Relaxed surfaces of Ba3As2O8 (R-3m)

Miller indices refer to the conventional cell with roughly a = 5.8 Å, c = 21.2 Å. A slab's termination, or an adsorbate's site, needn't be the most stable one. Unless it was free, the lattice is the bulk crystal's, which may come from another functional.

A (0001) slab with H2O added as an adsorbate (4 As, 6 Ba, 2 H and 17 O atoms), relaxed in r2SCAN with the first 8 atoms held:
29
Lattice="5.7832 0 0 -2.8916 5.0084 0 0 0 28.3146" pbc="T T F"
Ba 5.776 0.001 6.801
O 2.868 0.086 7.183
O 4.271 2.447 7.218
O 1.522 2.482 7.214
As 2.885 1.665 7.799
Ba 0.003 3.359 9.308
O 2.872 4.98 9.255
O 2.875 1.631 9.491
As 2.886 5.003 10.947
O -0.006 1.598 11.49
O -1.508 4.204 11.496
O 1.501 4.208 11.514
Ba 2.89 1.666 12.065
Ba -0.003 3.335 13.741
O 1.382 0.794 14.303
O 4.397 0.798 14.333
O 2.892 3.406 14.307
As 2.894 5.002 14.883
O 0.034 3.336 16.312
Ba 2.869 1.676 16.481
O -2.86 4.988 16.572
As 0.007 3.354 17.997
O -1.354 2.52 18.574
O 1.364 2.536 18.604
O -0.008 4.93 18.597
Ba -0.002 0.074 19.096
H 3.669 2.582 20.216
H 2.183 2.568 20.281
O 2.947 2.848 20.82

A (0001) slab (4 As, 6 Ba and 16 O atoms), relaxed in r2SCAN with the first 8 atoms held:
26
Lattice="5.7832 0 0 -2.8916 5.0084 0 0 0 28.3146" pbc="T T F"
Ba 5.776 0.001 6.801
O 2.868 0.086 7.183
O 4.271 2.447 7.218
O 1.522 2.482 7.214
As 2.885 1.665 7.799
Ba 0.003 3.359 9.308
O 2.872 4.98 9.255
O 2.875 1.631 9.491
As 2.885 5.003 10.947
O -0.009 1.599 11.488
O -1.508 4.206 11.499
O 1.503 4.203 11.515
Ba 2.887 1.667 12.062
Ba -0.003 3.338 13.749
O 1.382 0.8 14.299
O 4.393 0.796 14.305
O 2.894 3.404 14.324
As 5.781 0.001 14.863
O -0.013 3.382 16.321
Ba 2.896 1.647 16.502
O -0.004 0.031 16.556
As -0.003 3.342 18.013
O -1.373 2.539 18.602
O 1.375 2.541 18.584
O -0.004 4.92 18.631
Ba -2.891 5.006 19.009
